Relaxed point defects in Zn2SiS4 (I-42m)

Each is one defect in a periodic cell, named by the atoms that it adds and removes. Nearby atoms may have rearranged, and its site needn't be the most stable one. Unless it was free, the lattice is the bulk crystal's, which may come from another functional.

In in place of one Zn atom (InS32Si8Zn15, charge +1), loosely relaxed in r2SCAN:
56
Lattice="-10.941 0 0 0 -10.941 0 -5.4705 -5.4705 9.6722" pbc="T T T"
S -9.572 -9.698 1.044
S -1.377 -6.708 1.038
S -4.184 -9.647 1.094
S -6.763 -6.762 1.095
S -9.671 -4.187 1.118
S -4.196 -4.17 1.098
S -6.753 -1.294 1.098
S -1.275 -1.283 1.114
Zn -8.167 -10.995 2.449
Zn -2.789 -10.982 2.381
In -10.947 -8.205 2.41
Zn -5.474 -8.206 2.403
Zn -8.155 -5.431 2.385
Zn -2.777 -5.414 2.446
Zn -10.943 -2.735 2.428
Zn -5.474 -2.734 2.415
S -9.494 -12.392 3.737
S -4.027 -12.406 3.731
S -6.93 -9.475 3.718
S -4.012 -6.939 3.711
S -12.389 -4.019 3.74
S -6.914 -4.01 3.734
S -12.438 -9.574 3.792
S -9.445 -6.844 3.787
Si -13.682 -13.681 4.853
Si -8.203 -13.674 4.851
Si -8.171 -8.204 4.877
Si -2.774 -8.211 4.874
S -6.915 -12.378 5.944
S -9.498 -9.481 5.929
S -4.053 -9.513 5.949
S -12.391 -6.931 5.927
S -6.895 -6.896 5.949
S -4.034 -4.033 5.944
S -12.395 -12.389 5.951
S -9.49 -4.022 5.951
Zn -5.47 -13.673 7.242
Zn -8.215 -10.944 7.241
Zn -13.67 -5.468 7.241
Zn -10.94 -13.675 7.251
Zn -13.677 -10.947 7.26
Zn -10.94 -8.202 7.261
Zn -5.47 -8.201 7.253
Zn -8.208 -5.465 7.262
S -12.222 -15.133 8.551
S -6.74 -15.129 8.572
S -15.141 -12.224 8.578
S -9.662 -12.219 8.556
S -12.233 -9.651 8.557
S -6.775 -9.633 8.551
S -15.106 -6.778 8.558
S -9.647 -6.761 8.565
Si -5.476 -10.902 9.638
Si -5.467 -5.507 9.64
Si -10.947 -10.937 9.663
Si -10.939 -5.474 9.662

In in place of one Zn atom (InS32Si8Zn15, charge -1), relaxed in r2SCAN:
56
Lattice="-10.941 0 0 0 -10.941 0 -5.4705 -5.4705 9.6722" pbc="T T T"
Si -10.994 -5.533 0.101
S -9.301 -9.714 0.475
S -4.177 -9.632 1.056
S -6.797 -6.746 1.082
S -9.659 -4.195 1.115
S -4.184 -4.228 1.116
S -6.699 -1.27 1.067
S -1.178 -1.162 1.143
S -1.212 -6.861 1.242
Zn -8.251 -10.846 2.244
Zn -2.815 -10.958 2.382
Zn -5.48 -8.191 2.377
Zn -2.696 -5.55 2.411
Zn -8.17 -5.421 2.446
Zn -10.927 -2.729 2.401
Zn -5.449 -2.738 2.364
In -10.504 -8.794 2.784
S -9.444 -12.341 3.645
S -6.989 -9.409 3.645
S -4.036 -12.438 3.699
S -4.097 -6.909 3.731
S -12.391 -4.015 3.71
S -6.872 -3.955 3.72
S -12.719 -9.669 3.94
S -9.388 -6.607 3.986
Si -8.157 -13.59 4.797
Si -2.74 -2.753 4.829
Si -2.94 -8.264 4.903
Si -8.169 -8.085 4.858
S -6.891 -12.31 5.936
S -12.502 -6.977 5.92
S -4.028 -4.03 5.944
S -9.44 -3.925 5.915
S -12.427 -12.395 5.957
S -4.217 -9.551 6.016
S -9.449 -9.421 5.96
S -6.823 -6.93 6.015
Zn -5.473 -13.658 7.236
Zn -10.906 -13.633 7.202
Zn -13.742 -10.93 7.243
Zn -10.97 -8.178 7.212
Zn -8.185 -5.451 7.181
Zn -8.206 -10.915 7.277
Zn -13.728 -5.509 7.274
Zn -5.6 -8.335 7.367
S -12.12 -15.173 8.424
S -6.728 -15.152 8.5
S -12.229 -9.66 8.523
S -15.14 -6.927 8.486
S -9.607 -6.769 8.504
S -15.175 -12.202 8.568
S -9.667 -12.213 8.558
S -6.854 -9.698 8.726
Si -16.301 -5.497 9.524
Si -10.889 -5.481 9.607
Si -10.963 -10.937 9.661

In in place of one Zn atom (InS32Si8Zn15, charge -3), relaxed in r2SCAN:
56
Lattice="-10.941 0 0 0 -10.941 0 -5.4705 -5.4705 9.6722" pbc="T T T"
Si -5.623 -5.387 0.004
Si -5.438 -0.029 0.008
Si -10.813 -0.196 0.079
Si -0.484 -5.383 0.25
S -9.615 -9.77 1.132
S -4.149 -9.678 1.096
S -4.209 -4.253 1.113
S -6.813 -6.71 1.173
S -9.705 -4.135 1.225
S -1.22 -1.379 1.243
S -6.7 -1.284 1.172
Zn -2.157 -5.339 2.032
In -11.398 -7.8 2.076
Zn -5.407 -8.128 2.401
Zn -5.439 -2.811 2.421
Zn -2.694 -10.97 2.463
Zn -8.175 -10.942 2.477
Zn -8.295 -5.418 2.487
Zn -10.882 -2.783 2.62
S -3.754 -6.942 3.509
S -4.034 -12.44 3.71
S -6.872 -9.434 3.699
S -6.923 -3.995 3.765
S -9.458 -12.339 3.854
S -12.366 -9.668 3.887
S -9.423 -6.869 3.876
S -12.392 -4.008 3.924
Si -2.722 -8.28 4.8
Si -2.822 -13.702 4.935
Si -8.12 -13.603 4.911
Si -8.137 -8.161 4.874
S -6.791 -12.303 5.881
S -4.062 -9.493 5.919
S -12.408 -6.971 5.944
S -6.771 -6.873 5.887
S -12.535 -12.381 6.036
S -9.352 -9.474 6.022
S -4.115 -3.958 6.11
S -9.381 -3.944 6.073
Zn -11.086 -13.75 7.207
Zn -10.93 -8.269 7.226
Zn -8.147 -5.582 7.231
Zn -13.738 -5.507 7.227
Zn -5.398 -8.169 7.258
Zn -13.765 -10.875 7.396
Zn -8.009 -11.021 7.49
Zn -5.647 -13.44 7.653
S -10.074 -12.026 8.3
S -6.614 -15.444 8.557
S -12.24 -15.201 8.573
S -12.353 -9.478 8.639
S -6.793 -9.354 8.56
S -14.964 -6.909 8.632
S -9.649 -6.788 8.552
S -15.192 -11.988 8.77
S -7.278 -12.506 9.269

In in place of one Zn atom (InS32Si8Zn15, charge -2, atomic moments summing to 0.5 μB), relaxed in r2SCAN:
56
Lattice="-10.941 0 0 0 -10.941 0 -5.4705 -5.4705 9.6722" pbc="T T T"
Si -5.343 -10.953 0.032
S -9.141 -9.823 0.064
Si -0.117 -5.461 0.062
S -6.747 -6.778 1.094
S -9.687 -4.188 1.105
S -4.212 -4.206 1.133
S -4.08 -9.636 1.152
S -1.292 -6.759 1.195
S -6.719 -1.156 1.16
S -1.14 -1.137 1.226
In -10.586 -8.917 2.34
Zn -8.455 -10.609 2.357
Zn -5.416 -8.194 2.437
Zn -8.211 -5.471 2.405
Zn -2.709 -5.472 2.437
Zn -10.909 -2.741 2.449
Zn -5.498 -2.693 2.366
Zn -2.703 -10.892 2.535
S -9.433 -12.416 3.704
S -4.003 -12.446 3.72
S -6.884 -9.428 3.726
S -6.878 -4.024 3.683
S -4.023 -6.897 3.773
S -9.488 -6.828 3.76
S -12.378 -4.019 3.759
S -12.52 -9.587 4.055
Si -8.186 -8.12 4.791
Si -8.171 -2.751 4.794
Si -13.682 -2.77 4.876
Si -2.831 -8.21 4.97
S -6.919 -12.397 5.943
S -9.473 -9.416 5.921
S -6.893 -6.892 5.926
S -9.448 -4.048 5.89
S -12.429 -12.416 6.007
S -4.159 -9.552 5.966
S -4.026 -4.042 5.986
S -12.515 -6.896 6.084
Zn -10.807 -13.629 7.164
Zn -8.222 -10.919 7.202
Zn -5.676 -8.366 7.208
Zn -10.942 -8.151 7.246
Zn -8.221 -5.509 7.23
Zn -5.488 -13.7 7.28
Zn -13.74 -10.918 7.268
Zn -13.811 -5.423 7.549
S -11.916 -15.17 8.427
S -15.281 -7.043 8.446
S -6.794 -15.172 8.519
S -9.63 -12.2 8.548
S -12.218 -9.66 8.546
S -15.229 -12.157 8.564
S -6.912 -9.66 8.636
S -9.555 -6.832 8.618
Si -5.388 -5.515 9.494
Si -10.946 -10.946 9.664

In in place of one Zn atom (InS64Si16Zn31, atomic moments summing to 0.7 μB), relaxed in r2SCAN:
112
Lattice="0 -10.941 -9.6722 -10.941 0 -9.6722 10.941 0 -9.6722" pbc="T T T"
S -1.585 -9.67 -25.12
Si -2.818 -8.265 -24.135
S 1.493 -9.44 -23.089
S -1.489 -6.963 -23.089
S -4.114 -9.501 -23.006
Zn 2.747 -10.918 -21.777
Zn 0.002 -8.201 -21.779
Zn 5.524 -8.223 -21.716
S -1.281 -9.658 -20.475
S 1.289 -6.749 -20.475
S -1.295 -4.203 -20.472
S -6.759 -9.682 -20.433
S 4.195 -9.652 -20.447
S -4.201 -6.75 -20.449
Si 0.004 -10.934 -19.356
Si 0.001 -5.476 -19.359
S -9.478 -9.785 -18.429
S -4.174 -9.651 -18.24
S 6.758 -9.661 -18.247
S 1.286 -9.646 -18.246
S -1.282 -6.761 -18.247
S 4.178 -6.757 -18.243
S -6.764 -6.746 -18.245
S -4.178 -4.182 -18.244
S 1.283 -4.196 -18.238
S -1.25 -1.286 -18.23
Zn -2.728 -10.932 -16.927
Zn 2.728 -10.935 -16.932
In -10.912 -8.2 -16.901
Zn -5.456 -8.19 -16.945
Zn 0.002 -8.203 -16.929
Zn 5.458 -8.214 -16.941
Zn -2.726 -5.472 -16.935
Zn 2.734 -5.477 -16.926
Zn 8.17 -5.44 -16.915
Zn 0.012 -2.747 -16.92
Zn 5.479 -2.739 -16.908
S -1.442 -9.488 -15.611
S 4.011 -9.485 -15.621
S -6.923 -9.447 -15.635
S 6.917 -6.952 -15.626
S -4.01 -6.921 -15.621
S 1.443 -6.92 -15.611
S -6.889 -3.987 -15.628
S -1.445 -4.03 -15.618
S 4.023 -4.025 -15.616
S -4.038 -1.47 -15.627
S 1.455 -1.439 -15.616
S -9.351 -6.706 -15.412
Si -2.73 -8.205 -14.503
Si 2.73 -8.203 -14.502
Si -8.12 -8.134 -14.46
Si -2.745 -2.749 -14.521
Si 2.746 -2.729 -14.516
Si 8.199 -2.739 -14.507
S -4.003 -9.501 -13.388
S 1.456 -9.491 -13.384
S -1.453 -6.922 -13.384
S 4.005 -6.912 -13.386
S -9.454 -4.019 -13.413
S -4.036 -4.03 -13.418
S 1.453 -4.004 -13.413
S 6.912 -4.026 -13.404
S -6.896 -1.436 -13.412
S -1.474 -1.45 -13.416
S 4.027 -1.439 -13.409
S -6.816 -6.908 -13.328
Zn 0.001 -8.208 -12.083
Zn -8.174 -5.462 -12.089
Zn 2.717 -5.457 -12.087
Zn 8.194 -5.49 -12.105
Zn -2.737 -5.448 -12.094
Zn 10.925 -2.784 -12.138
Zn -5.462 -2.733 -12.093
Zn 0.016 -2.693 -12.131
Zn 5.467 -2.732 -12.095
Zn -8.2 -0.024 -12.091
Zn -2.755 -0.006 -12.093
Zn 5.422 -8.191 -12.047
S -9.646 -1.38 -10.85
S -1.248 -9.69 -10.774
S -4.174 -6.729 -10.763
S 1.247 -6.718 -10.774
S -6.758 -4.16 -10.764
S 4.177 -4.176 -10.782
S -1.296 -4.096 -10.84
S -4.171 -1.304 -10.766
S 1.296 -1.265 -10.801
S 6.761 -1.293 -10.783
Si -5.478 -5.458 -9.666
Si 5.466 -5.457 -9.675
Si -0.054 -5.396 -9.721
Si -10.886 -0.078 -9.731
Si -5.454 -0.011 -9.666
Si 5.472 -0.008 -9.68
S -1.449 -6.638 -8.732
S -4.202 -4.167 -8.556
S 1.254 -4.185 -8.555
S -6.725 -1.306 -8.553
S -1.277 -1.275 -8.564
S 4.181 -1.281 -8.57
Zn 2.779 -5.42 -7.263
Zn 5.478 -2.727 -7.28
Zn 8.169 -0.041 -7.275
Zn -0.008 -2.723 -7.243
Zn -8.165 -0.032 -7.249
S -1.454 -4.027 -5.938
S -4.014 -1.444 -5.943
S 1.449 -1.44 -5.941
Si 2.754 -2.718 -4.845
S -1.449 -1.461 -3.737
Zn -2.717 -0.012 -2.413

One S vacancy (S31Si8Zn16, charge +2), relaxed in r2SCAN:
55
Lattice="-10.941 0 0 0 -10.941 0 -5.4705 -5.4705 9.6722" pbc="T T T"
Si -5.485 -10.929 0.001
Si -10.928 -5.485 -0.001
S -4.198 -9.617 1.075
S -6.753 -6.754 1.078
S -1.329 -6.758 1.086
S -9.618 -4.193 1.071
S -4.171 -4.17 1.075
S -6.761 -1.335 1.084
S -1.242 -1.24 1.189
Zn -2.809 -10.865 2.417
Zn -5.439 -8.138 2.384
Zn -8.136 -5.436 2.378
Zn -2.767 -5.433 2.408
Zn -10.864 -2.806 2.413
Zn -5.437 -2.776 2.411
Zn -7.758 -11.223 2.802
Zn -11.221 -7.775 2.803
S -9.484 -12.378 3.736
S -4.013 -12.378 3.7
S -12.379 -9.494 3.744
S -9.403 -6.871 3.732
S -4.01 -6.909 3.741
S -12.377 -4.006 3.701
S -6.91 -4.018 3.748
S -6.857 -9.415 3.751
Si -13.65 -13.648 4.812
Si -8.207 -8.211 4.878
Si -2.756 -8.217 4.858
Si -8.222 -2.762 4.857
S -12.377 -12.374 5.938
S -6.938 -12.391 5.937
S -9.503 -9.502 5.934
S -4.01 -9.534 5.95
S -12.377 -6.928 5.925
S -9.555 -4.02 5.932
S -4.018 -4.017 5.879
S -6.918 -6.911 5.971
Zn -5.405 -13.632 7.168
Zn -5.492 -8.303 7.194
Zn -8.311 -5.484 7.186
Zn -13.627 -5.41 7.159
Zn -10.977 -13.666 7.287
Zn -13.664 -10.977 7.289
Zn -8.22 -10.943 7.262
Zn -10.939 -8.214 7.26
S -6.763 -15.096 8.533
S -15.094 -6.757 8.541
S -12.282 -15.123 8.597
S -15.117 -12.283 8.603
S -9.65 -12.235 8.561
S -12.227 -9.652 8.556
S -6.754 -9.669 8.575
S -9.663 -6.75 8.578
Si -5.796 -5.793 9.283
Si -10.933 -10.936 9.654

One S vacancy (S31Si8Zn16, charge -2), loosely relaxed in r2SCAN:
55
Lattice="-10.941 0 0 0 -10.941 0 -5.4705 -5.4705 9.6722" pbc="T T T"
Si -5.456 -5.481 0.015
Si -0.052 -5.48 0.034
Si -5.509 -10.942 0.058
Si -0.16 -10.572 0.123
S -4.211 -9.649 1.135
S -6.734 -6.757 1.135
S -9.676 -4.155 1.085
S -4.192 -4.193 1.134
S -1.37 -1.201 1.086
S -1.207 -6.781 1.152
S -6.795 -1.24 1.189
Zn -9.994 -9.331 1.922
Zn -8.284 -5.498 2.423
Zn -2.66 -5.511 2.361
Zn -5.516 -2.739 2.429
Zn -10.972 -2.634 2.352
Zn -2.75 -10.919 2.491
Zn -8.189 -10.699 2.494
Zn -5.449 -8.194 2.492
S -9.451 -7.172 3.491
S -9.478 -12.412 3.701
S -12.352 -9.473 3.675
S -3.957 -6.897 3.737
S -6.969 -4.057 3.726
S -12.425 -3.952 3.68
S -4.08 -12.38 3.765
S -6.689 -9.511 3.949
Si -2.768 -13.665 4.837
Si -13.585 -8.211 4.806
Si -8.14 -8.204 4.788
Si -8.29 -2.781 4.817
S -6.989 -12.425 5.914
S -9.464 -9.461 5.933
S -9.61 -4.073 5.882
S -12.419 -12.389 5.963
S -12.352 -6.876 5.951
S -6.957 -6.868 5.959
S -4.029 -4.012 5.964
S -3.945 -9.356 6.062
Zn -8.201 -10.918 7.231
Zn -10.94 -8.207 7.238
Zn -8.313 -5.486 7.215
Zn -10.955 -13.686 7.259
Zn -5.548 -13.681 7.251
Zn -13.708 -10.951 7.279
Zn -5.457 -8.044 7.347
Zn -13.71 -5.497 7.293
S -6.986 -15.038 8.447
S -6.733 -9.642 8.519
S -12.251 -15.123 8.59
S -15.17 -12.243 8.564
S -9.648 -12.223 8.552
S -12.21 -9.677 8.565
S -9.708 -6.757 8.597
S -15.249 -6.512 8.681

One S vacancy (S31Si8Zn16, charge -1, atomic moments summing to 0.5 μB), relaxed in r2SCAN:
55
Lattice="-10.941 0 0 0 -10.941 0 -5.4705 -5.4705 9.6722" pbc="T T T"
Si -5.455 -5.464 0.006
Si -0.036 -5.476 0.02
Si -5.511 -10.923 0.05
Si -11.017 -10.651 0.181
S -4.2 -9.647 1.131
S -6.737 -6.751 1.114
S -1.19 -6.786 1.144
S -9.667 -4.153 1.084
S -4.192 -4.174 1.127
S -1.334 -1.222 1.101
S -6.825 -1.226 1.166
Zn -10.247 -9.158 2.088
Zn -2.663 -5.51 2.345
Zn -8.284 -5.509 2.387
Zn -10.978 -2.688 2.374
Zn -5.528 -2.736 2.419
Zn -2.763 -10.943 2.473
Zn -8.245 -10.793 2.504
Zn -5.447 -8.181 2.453
S -9.479 -7.224 3.453
S -9.507 -12.401 3.719
S -12.355 -9.496 3.666
S -3.959 -6.904 3.716
S -6.989 -4.051 3.709
S -12.424 -3.98 3.695
S -4.078 -12.393 3.753
S -6.777 -9.512 3.846
Si -2.768 -13.675 4.837
Si -13.583 -8.191 4.799
Si -8.166 -8.219 4.809
Si -8.266 -2.767 4.831
S -12.415 -12.391 5.948
S -6.965 -12.421 5.925
S -9.475 -9.478 5.941
S -12.34 -6.869 5.936
S -6.962 -6.867 5.939
S -9.571 -4.064 5.914
S -3.952 -9.355 6.027
S -4.041 -4.023 5.953
Zn -8.197 -10.929 7.245
Zn -10.937 -8.193 7.243
Zn -10.958 -13.678 7.258
Zn -5.511 -13.677 7.263
Zn -13.691 -10.935 7.254
Zn -5.45 -8.047 7.339
Zn -13.692 -5.475 7.273
Zn -8.266 -5.459 7.269
S -6.879 -15.048 8.532
S -6.727 -9.636 8.518
S -12.257 -15.108 8.593
S -15.143 -12.221 8.554
S -9.652 -12.221 8.556
S -12.208 -9.661 8.556
S -9.703 -6.743 8.605
S -15.189 -6.535 8.698

One Si vacancy (S32Si7Zn16, charge -4), relaxed in r2SCAN:
55
Lattice="-10.941 0 0 0 -10.941 0 -5.4705 -5.4705 9.6722" pbc="T T T"
Si -5.469 -10.94 0.003
Si -10.939 -5.469 0.003
Si -5.471 -5.467 0.002
S -9.48 -9.478 1.026
S -1.457 -1.451 1.029
S -6.759 -6.753 1.113
S -4.185 -4.18 1.113
S -4.204 -9.692 1.168
S -1.246 -6.737 1.164
S -9.693 -4.199 1.165
S -6.738 -1.243 1.167
Zn -2.632 -11.11 2.339
Zn -8.312 -10.768 2.338
Zn -10.768 -8.309 2.335
Zn -11.114 -2.626 2.341
Zn -5.491 -8.243 2.439
Zn -8.245 -5.484 2.437
Zn -2.691 -5.447 2.435
Zn -5.452 -2.692 2.441
S -9.498 -12.381 3.637
S -12.376 -9.502 3.638
S -3.995 -6.94 3.694
S -6.935 -4.002 3.705
S -4.043 -12.405 3.817
S -6.894 -9.474 3.819
S -9.475 -6.898 3.811
S -12.404 -4.043 3.819
Si -8.248 -13.63 4.782
Si -13.626 -8.251 4.776
Si -8.159 -8.159 4.898
Si -2.78 -2.78 4.901
S -6.931 -12.364 5.863
S -4.007 -9.512 5.855
S -12.364 -6.933 5.856
S -9.516 -4.008 5.858
S -12.404 -12.404 5.971
S -9.476 -9.475 5.971
S -6.906 -6.907 6.033
S -4.033 -4.035 6.034
Zn -10.919 -13.715 7.232
Zn -8.166 -10.959 7.233
Zn -13.717 -10.922 7.229
Zn -10.956 -8.164 7.232
Zn -5.636 -13.784 7.336
Zn -5.293 -8.098 7.331
Zn -13.779 -5.645 7.333
Zn -8.099 -5.298 7.328
S -12.2 -15.169 8.502
S -15.165 -12.204 8.508
S -6.711 -9.679 8.503
S -9.675 -6.715 8.51
S -6.904 -14.979 8.644
S -9.656 -12.225 8.563
S -12.226 -9.656 8.556
S -14.962 -6.918 8.648

One interstitial S atom (S33Si8Zn16, charge -2), relaxed in r2SCAN:
57
Lattice="-10.941 0 0 0 -10.941 0 -5.4705 -5.4705 9.6722" pbc="T T T"
Si -5.326 -5.611 0.32
S -7.147 -6.99 0.707
S -3.945 -3.793 0.701
S -9.705 -9.628 1.09
S -4.293 -9.616 1.104
S -1.332 -6.65 1.088
S -9.693 -4.179 1.066
S -6.771 -1.252 1.071
S -1.322 -1.244 1.086
Zn -5.829 -8.201 2.181
Zn -8.189 -5.603 2.232
Zn -2.737 -5.115 2.172
Zn -5.343 -2.763 2.223
S -4.742 -6.197 2.339
Zn -8.219 -10.91 2.373
Zn -2.803 -10.887 2.388
Zn -11.005 -8.134 2.377
Zn -10.976 -2.728 2.364
S -6.932 -4.014 3.536
S -9.503 -12.388 3.647
S -12.488 -9.394 3.642
S -4.017 -12.379 3.688
S -6.958 -9.485 3.747
S -9.523 -6.925 3.689
S -12.394 -3.996 3.74
Si -8.192 -2.754 4.705
Si -13.645 -13.595 4.841
Si -8.307 -8.236 4.844
S -4.066 -6.934 4.951
Si -13.554 -8.344 5.186
S -6.937 -12.403 5.841
S -9.485 -4.008 5.844
S -12.3 -12.362 5.943
S -9.539 -9.585 5.941
S -7.082 -6.957 5.978
S -3.985 -3.891 5.964
S -3.795 -9.817 6.161
S -12.097 -7.135 6.159
Zn -5.239 -8.134 6.934
Zn -13.732 -5.674 6.986
Zn -5.527 -13.639 7.197
Zn -8.253 -5.405 7.211
Zn -10.889 -13.678 7.258
Zn -8.208 -10.991 7.255
Zn -13.488 -11.128 7.548
Zn -10.768 -8.384 7.541
S -12.24 -15.204 8.387
S -6.666 -9.646 8.362
S -6.77 -15.109 8.521
S -15.226 -12.304 8.586
S -9.607 -12.276 8.578
S -15.135 -6.751 8.562
S -9.59 -6.656 8.589
S -12.102 -9.779 8.787
Si -10.979 -16.374 9.609
Si -5.511 -10.907 9.595
Si -5.485 -5.462 9.631

One interstitial S atom (S33Si8Zn16, charge -1, atomic moments summing to 0.7 μB), relaxed in r2SCAN:
57
Lattice="-10.941 0 0 0 -10.941 0 -5.4705 -5.4705 9.6722" pbc="T T T"
Si -5.382 -5.615 0.243
S -3.926 -3.62 0.577
S -6.994 -7.016 0.971
S -9.723 -9.637 1.104
S -1.298 -6.682 1.1
S -9.636 -4.224 1.068
S -1.308 -1.287 1.056
S -6.781 -1.223 1.084
S -4.246 -9.606 1.159
Zn -2.52 -4.867 1.945
Zn -5.343 -2.74 2.213
S -4.582 -5.717 2.257
Zn -8.177 -5.587 2.349
Zn -10.899 -2.717 2.345
Zn -8.256 -10.915 2.388
Zn -2.768 -10.945 2.384
Zn -11.008 -8.165 2.44
Zn -5.598 -8.191 2.499
S -6.933 -3.972 3.571
S -9.516 -12.37 3.686
S -4.009 -12.415 3.703
S -12.405 -9.537 3.707
S -12.314 -3.99 3.709
S -7.024 -9.556 3.797
S -9.535 -6.931 3.756
S -4.285 -7.264 4.273
Si -8.199 -2.734 4.74
Si -13.64 -2.725 4.813
Si -8.303 -8.256 4.883
Si -13.673 -8.411 5.002
S -12.34 -12.408 5.94
S -6.919 -12.413 5.885
S -9.484 -4.016 5.86
S -3.986 -4.047 5.88
S -9.565 -9.54 6.021
S -12.368 -7.066 6.029
S -7.017 -6.987 6.003
S -3.899 -9.745 6.167
Zn -10.881 -13.679 7.24
Zn -5.469 -13.71 7.167
Zn -5.396 -8.254 7.164
Zn -13.649 -5.515 7.196
Zn -8.222 -5.42 7.203
Zn -8.222 -11.007 7.251
Zn -10.964 -8.304 7.433
Zn -13.535 -11.119 7.47
S -12.262 -15.09 8.49
S -6.773 -15.108 8.521
S -6.666 -9.742 8.455
S -15.148 -6.736 8.519
S -9.724 -6.603 8.492
S -15.127 -12.378 8.586
S -9.616 -12.283 8.598
S -12.172 -9.794 8.76
Si -16.361 -11.002 9.62
Si -5.497 -5.46 9.633
Si -10.991 -16.321 9.665

One interstitial Zn atom (S32Si8Zn17, charge +2), relaxed in r2SCAN:
57
Lattice="-10.941 0 0 0 -10.941 0 -5.4705 -5.4705 9.6722" pbc="T T T"
Si -5.468 -10.947 0.049
Si -10.947 -5.468 0.048
S -9.697 -9.695 1.104
S -4.155 -9.665 1.099
S -6.719 -6.718 1.103
S -1.321 -6.748 1.099
S -9.668 -4.152 1.1
S -6.749 -1.32 1.099
S -4.175 -4.175 1.201
S -1.298 -1.297 1.199
Zn -8.204 -10.948 2.402
Zn -10.952 -8.205 2.401
Zn -5.465 -8.208 2.402
Zn -8.207 -5.461 2.4
Zn -2.792 -10.894 2.519
Zn -2.678 -5.522 2.523
Zn -10.895 -2.792 2.52
Zn -5.525 -2.68 2.526
S -9.483 -12.377 3.737
S -12.373 -9.488 3.742
S -6.916 -9.497 3.691
S -9.497 -6.916 3.684
S -4.04 -6.929 3.739
S -6.929 -4.042 3.747
S -4.023 -12.391 3.781
S -12.387 -4.026 3.785
Si -8.208 -8.206 4.777
Si -2.738 -8.209 4.833
Si -8.207 -2.736 4.838
Si -13.676 -13.678 4.896
S -6.898 -12.394 5.923
S -9.501 -9.498 5.882
S -4.018 -9.516 5.924
S -12.404 -6.903 5.927
S -6.919 -6.915 5.887
S -9.515 -4.014 5.93
S -12.384 -12.382 5.979
S -4.03 -4.028 5.981
Zn -8.266 -10.996 7.137
Zn -10.997 -8.266 7.138
Zn -5.421 -8.153 7.142
Zn -8.156 -5.424 7.146
Zn -10.935 -13.672 7.266
Zn -5.479 -13.677 7.266
Zn -13.675 -10.936 7.266
Zn -13.681 -5.48 7.268
S -6.766 -9.653 8.462
S -9.65 -6.77 8.471
S -12.188 -15.166 8.564
S -6.789 -15.14 8.565
S -15.164 -12.19 8.569
S -9.624 -12.215 8.57
S -12.216 -9.625 8.567
S -15.139 -6.792 8.57
Si -10.938 -10.938 9.624
Si -5.476 -5.476 9.622
Zn -8.204 -8.21 9.668

One interstitial Zn atom (S32Si8Zn17, charge +1, atomic moments summing to 0.5 μB), relaxed in r2SCAN:
57
Lattice="-10.941 0 0 0 -10.941 0 -5.4705 -5.4705 9.6722" pbc="T T T"
Si -10.843 -10.844 0.015
Si -5.572 -5.572 0.011
Si -0.024 -5.449 0.033
Si -5.452 -0.022 0.033
Zn -2.73 -2.752 0.169
S -4.167 -9.676 1.113
S -9.517 -9.512 1.054
S -6.902 -6.898 1.051
S -1.315 -6.734 1.109
S -9.681 -4.159 1.11
S -6.741 -1.305 1.111
S -4.234 -4.232 1.165
S -1.246 -1.246 1.162
Zn -8.201 -10.901 2.398
Zn -10.91 -8.196 2.391
Zn -5.513 -8.213 2.396
Zn -8.218 -5.507 2.389
Zn -2.765 -10.937 2.484
Zn -2.708 -5.478 2.488
Zn -10.939 -2.767 2.489
Zn -5.482 -2.707 2.483
S -9.481 -12.378 3.705
S -12.371 -9.484 3.703
S -9.506 -6.908 3.745
S -4.037 -6.936 3.706
S -6.933 -4.044 3.703
S -4.029 -12.388 3.783
S -6.913 -9.501 3.753
S -12.392 -4.025 3.79
Si -8.211 -8.203 4.824
Si -2.731 -8.208 4.809
Si -8.207 -2.742 4.809
Si -13.68 -13.675 4.89
S -6.922 -12.396 5.917
S -9.511 -9.504 5.91
S -4.018 -9.493 5.918
S -12.386 -6.924 5.919
S -6.91 -6.903 5.911
S -9.49 -4.028 5.921
S -12.385 -12.381 5.968
S -4.033 -4.03 5.969
Zn -10.921 -13.679 7.239
Zn -5.49 -13.675 7.246
Zn -8.285 -11 7.181
Zn -13.68 -10.925 7.246
Zn -10.994 -8.283 7.195
Zn -5.412 -8.127 7.181
Zn -13.675 -5.495 7.239
Zn -8.127 -5.416 7.196
S -12.157 -15.199 8.513
S -15.196 -12.16 8.526
S -6.778 -9.635 8.469
S -9.627 -6.784 8.489
S -6.744 -15.106 8.584
S -9.667 -12.245 8.576
S -12.247 -9.667 8.58
S -15.109 -6.747 8.578

One interstitial Si atom (S32Si9Zn16, charge +4), loosely relaxed in r2SCAN:
57
Lattice="-10.941 0 0 0 -10.941 0 -5.4705 -5.4705 9.6722" pbc="T T T"
Si -10.881 -10.841 0.012
S -4.108 -9.647 1.018
S -6.749 -6.862 0.988
S -9.487 -4.196 1.006
S -6.775 -1.261 1.003
S -9.612 -9.54 1.125
S -1.195 -1.229 1.086
S -1.242 -6.697 1.152
S -4.297 -4.345 1.167
Si -2.239 -4.782 1.309
Zn -2.681 -10.894 2.334
Zn -5.415 -8.253 2.315
Zn -8.148 -5.576 2.287
Zn -10.698 -2.63 2.258
Zn -8.13 -10.862 2.378
Zn -5.506 -2.543 2.365
Zn -10.859 -8.312 2.64
S -12.436 -4.035 3.243
S -3.91 -6.923 3.523
S -4.028 -12.334 3.645
S -6.847 -4.032 3.602
S -9.375 -12.382 3.687
S -6.798 -9.49 3.715
S -9.395 -6.89 3.745
S -12.418 -9.524 3.784
Si -2.753 -2.748 4.598
Zn -5.353 -5.539 4.698
Si -8.099 -8.221 4.774
Si -2.75 -8.186 4.833
Si -8.152 -2.737 4.833
S -12.348 -12.529 5.74
S -9.436 -4.085 5.836
S -6.839 -12.377 5.888
S -4.051 -9.488 5.943
S -9.372 -9.438 5.945
S -12.362 -6.887 5.871
S -3.948 -4.055 5.888
S -6.846 -6.878 6.01
Zn -10.899 -13.761 7.123
Zn -13.583 -10.987 7.08
Zn -5.468 -13.666 7.229
Zn -8.248 -11.019 7.167
Zn -10.907 -8.167 7.181
Zn -5.199 -7.982 7.202
Zn -13.532 -5.502 7.281
Zn -8.23 -5.404 7.331
S -12.154 -9.727 8.424
S -12.165 -15.098 8.522
S -6.712 -15.075 8.545
S -9.588 -12.339 8.481
S -15.055 -12.241 8.451
S -9.612 -6.794 8.55
S -15.012 -6.683 8.641
S -6.878 -9.681 8.943
Si -10.964 -11.103 9.486
Si -10.886 -5.463 9.62
Si -16.228 -11.002 9.651
